Relaxed structures: CaSnO3/PbTiO3 on SrHf0.25Ti0.75O3(001)

Each layer is strained to the substrate's lattice, and an alloy is one ordered cell. In a superlattice, the layers' middles were held while the interfaces relaxed.

Bulk PbTiO3, strained in its (001) plane, started from a⁻a⁻c⁻ tilts (PbTiO3), relaxed in r2SCAN:
{"group": "C2/c", "cell": {"a": 9.625, "b": 5.588, "c": 5.588, "beta": 125.49}, "sites": [["O", "4e", 0, 0.2271, 0.25], ["O", "8f", 0.238, 0.4997, 0.7384], ["Pb", "4e", 0, 0.2513, 0.75], ["Ti", "4d", 0.25, 0.25, 0.5]]}

A superlattice of the two layers (11 Ca, 72 O, 13 Pb, 11 Sn and 13 Ti atoms), relaxed in r2SCAN:
120
Lattice="5.588 0 0 0 5.588 0 0 0 47.2114" pbc="T T T"
Ti 2.749 2.738 0.115
Sn 0.008 5.549 0.073
O 3.976 1.267 0.377
O 4.342 3.986 0.39
Ca 5.541 2.556 1.943
Ca 2.838 5.319 1.941
O 0.533 0.189 2.03
O 2.307 2.937 1.977
O 3.887 1.101 3.541
O 4.479 3.902 3.533
Sn 5.571 0 3.981
Sn 2.803 2.787 3.974
O 1.114 1.666 4.393
O 1.674 4.452 4.376
Ca 2.722 0.267 5.927
O 3.374 2.581 5.939
Ca 0.068 3.063 5.935
O 5.006 5.373 5.941
O 1.113 1.671 7.482
O 1.681 4.465 7.482
Sn 0 0 7.906
Sn 2.794 2.794 7.906
O 3.907 1.123 8.331
O 4.475 3.917 8.331
O 0.571 0.207 9.883
Ca 5.525 2.524 9.883
O 2.223 3.001 9.883
Ca 2.857 5.318 9.883
O 3.907 1.123 11.435
O 4.475 3.917 11.435
Sn 0 0 11.86
Sn 2.794 2.794 11.86
O 1.113 1.671 12.284
O 1.681 4.465 12.284
Ca 2.731 0.27 13.836
O 3.365 2.587 13.836
Ca 0.063 3.064 13.836
O 5.017 5.381 13.836
O 1.113 1.668 15.368
O 1.677 4.467 15.393
Sn 5.581 0.007 15.807
Sn 2.79 2.791 15.804
O 3.899 1.121 16.235
O 4.468 3.921 16.243
O 0.552 0.228 17.776
Ca 5.512 2.546 17.81
O 2.22 2.975 17.769
Ca 2.838 5.306 17.784
O 3.893 1.13 19.36
O 4.432 3.939 19.372
Sn 5.583 0.007 19.744
Sn 2.755 2.779 19.746
O 1.665 4.475 20.037
O 1.029 1.738 20.163
Pb 2.763 0.133 21.809
O 3.208 2.746 21.767
O 5.281 5.416 21.785
Ca 0.008 3.013 21.882
O 1.275 1.453 23.477
O 1.452 4.17 23.521
Ti 5.57 0.145 23.683
Ti 2.838 2.93 23.677
O 4.124 1.286 23.85
O 4.273 4.063 23.861
Pb 2.816 0.225 25.697
O 2.635 2.685 25.656
Pb 0.04 3.019 25.67
O 0.169 5.497 25.655
O 4.181 1.32 27.524
O 4.202 4.122 27.522
Ti 0.017 0.127 27.616
Ti 2.804 2.922 27.614
O 1.419 1.319 27.726
O 1.383 4.112 27.721
Pb 2.804 0.168 29.594
O 2.926 2.72 29.578
Pb 0.012 2.961 29.591
O 5.458 5.514 29.578
O 1.393 1.401 31.442
O 1.401 4.195 31.442
Ti 0 0 31.538
Ti 2.794 2.794 31.538
O 4.187 1.393 31.635
O 4.195 4.187 31.635
Pb 2.803 0.001 33.497
O 2.663 2.793 33.497
Pb 5.579 2.795 33.497
O 0.131 5.587 33.497
O 4.187 1.393 35.36
O 4.195 4.187 35.36
Ti 0 0 35.457
Ti 2.794 2.794 35.457
O 1.393 1.401 35.553
O 1.401 4.195 35.553
Pb 2.785 -0.001 37.416
O 5.457 0.001 37.416
Pb 0.009 2.793 37.416
O 2.925 2.795 37.416
O 1.381 1.474 39.279
O 1.41 4.271 39.275
Ti 2.801 2.69 39.382
Ti 5.583 5.487 39.361
O 4.199 1.461 39.457
O 4.186 4.258 39.455
O 0.13 0.106 41.338
Pb 0.022 2.58 41.323
O 2.663 2.911 41.332
Pb 2.781 5.36 41.324
O 4.213 1.491 43.176
O 4.176 4.28 43.185
Ti 2.812 2.678 43.333
Ti 5.573 5.481 43.277
O 1.379 1.5 43.395
O 1.41 4.291 43.403
O 5.385 0.123 45.244
Pb 0.001 2.654 45.205
Pb 2.772 5.413 45.215
O 2.99 2.875 45.271
O 1.209 1.664 47.076
O 1.671 4.401 47.076
